Relaxed structures from a DFT study of SiH2Cl2 adsorbed on a free monolayer of MoS2

They can include metastable forms and reference structures, such as a clean host or a free molecule. Learned potentials proposed many of the starting structures, and made any amorphous part.

A slab (Cl2H2Mo16S32Si), relaxed in r2SCAN+rVV10 with the first atom held:
53
Lattice="12.6927 0 0 -6.3464 10.9922 0 0 0 24" pbc="T T F"
S 1.587 0.916 5
S 4.761 0.916 5.001
S 7.933 0.916 5.001
S 11.107 0.915 5.001
S 0 3.663 4.999
S 3.174 3.663 5
S 6.347 3.663 5
S 9.52 3.663 4.999
S -1.585 6.411 4.996
S 1.588 6.412 4.997
S 4.76 6.412 5
S 7.934 6.412 4.997
S -3.172 9.162 4.999
S 0.001 9.161 4.999
S 3.174 9.16 5
S 6.347 9.16 5
Mo 0.001 1.832 6.555
Mo 3.174 1.832 6.556
Mo 6.347 1.832 6.556
Mo 9.52 1.832 6.556
Mo -1.586 4.58 6.553
Mo 1.587 4.58 6.553
Mo 4.76 4.579 6.555
Mo 7.934 4.58 6.553
Mo -3.171 7.328 6.551
Mo 0 7.328 6.552
Mo 3.172 7.328 6.555
Mo 6.349 7.328 6.554
Mo -4.759 10.076 6.555
Mo -1.586 10.076 6.555
Mo 1.588 10.076 6.555
Mo 4.761 10.075 6.556
S 1.587 0.915 8.111
S 4.76 0.915 8.111
S 7.934 0.915 8.111
S 11.107 0.915 8.111
S 0.001 3.665 8.109
S 3.172 3.665 8.111
S 6.348 3.666 8.112
S 9.52 3.665 8.11
S -1.586 6.412 8.108
S 1.585 6.411 8.107
S 4.761 6.413 8.106
S 7.938 6.412 8.106
S -3.172 9.159 8.11
S 0.001 9.159 8.11
S 3.173 9.16 8.111
S 6.348 9.159 8.112
H 4.628 4.73 10.801
Cl 6.461 6.863 11.425
Cl 3.123 7.106 11.41
Si 4.708 5.862 11.741
H 4.67 5.431 13.149

A slab (Cl2H2Mo16S32Si), relaxed in r2SCAN+rVV10 with the first atom held:
53
Lattice="12.6927 0 0 -6.3464 10.9922 0 0 0 24" pbc="T T F"
S 1.587 0.916 5
S 4.759 0.917 5
S 7.931 0.917 5
S 11.106 0.916 4.999
S -0.001 3.665 4.999
S 3.171 3.664 4.999
S 6.345 3.665 4.998
S 9.518 3.665 5
S -1.589 6.412 5
S 1.586 6.413 4.999
S 4.758 6.415 4.999
S 7.932 6.412 5.001
S -3.174 9.161 5.001
S -0.002 9.161 4.999
S 3.171 9.161 5
S 6.346 9.16 5
Mo 0.001 1.833 6.554
Mo 3.173 1.833 6.556
Mo 6.345 1.834 6.555
Mo 9.519 1.833 6.554
Mo -1.588 4.58 6.555
Mo 1.585 4.581 6.555
Mo 4.758 4.582 6.552
Mo 7.931 4.58 6.555
Mo -3.174 7.329 6.556
Mo -0.002 7.328 6.553
Mo 3.172 7.33 6.555
Mo 6.345 7.329 6.555
Mo -4.761 10.077 6.556
Mo -1.587 10.077 6.555
Mo 1.585 10.076 6.555
Mo 4.759 10.076 6.554
S 1.586 0.917 8.111
S 4.76 0.917 8.113
S 7.932 0.917 8.106
S 11.108 0.916 8.107
S -0.001 3.665 8.11
S 3.173 3.666 8.11
S 6.341 3.668 8.107
S 9.518 3.663 8.112
S -1.587 6.412 8.111
S 1.585 6.413 8.11
S 4.758 6.412 8.11
S 7.931 6.412 8.111
S -3.174 9.161 8.111
S -0.003 9.158 8.108
S 3.172 9.162 8.112
S 6.345 9.161 8.111
H 9.757 1.042 10.823
Cl 7.409 2.588 11.428
Cl 1.248 10.237 11.428
Si 8.622 0.978 11.76
H 9.048 1.002 13.17
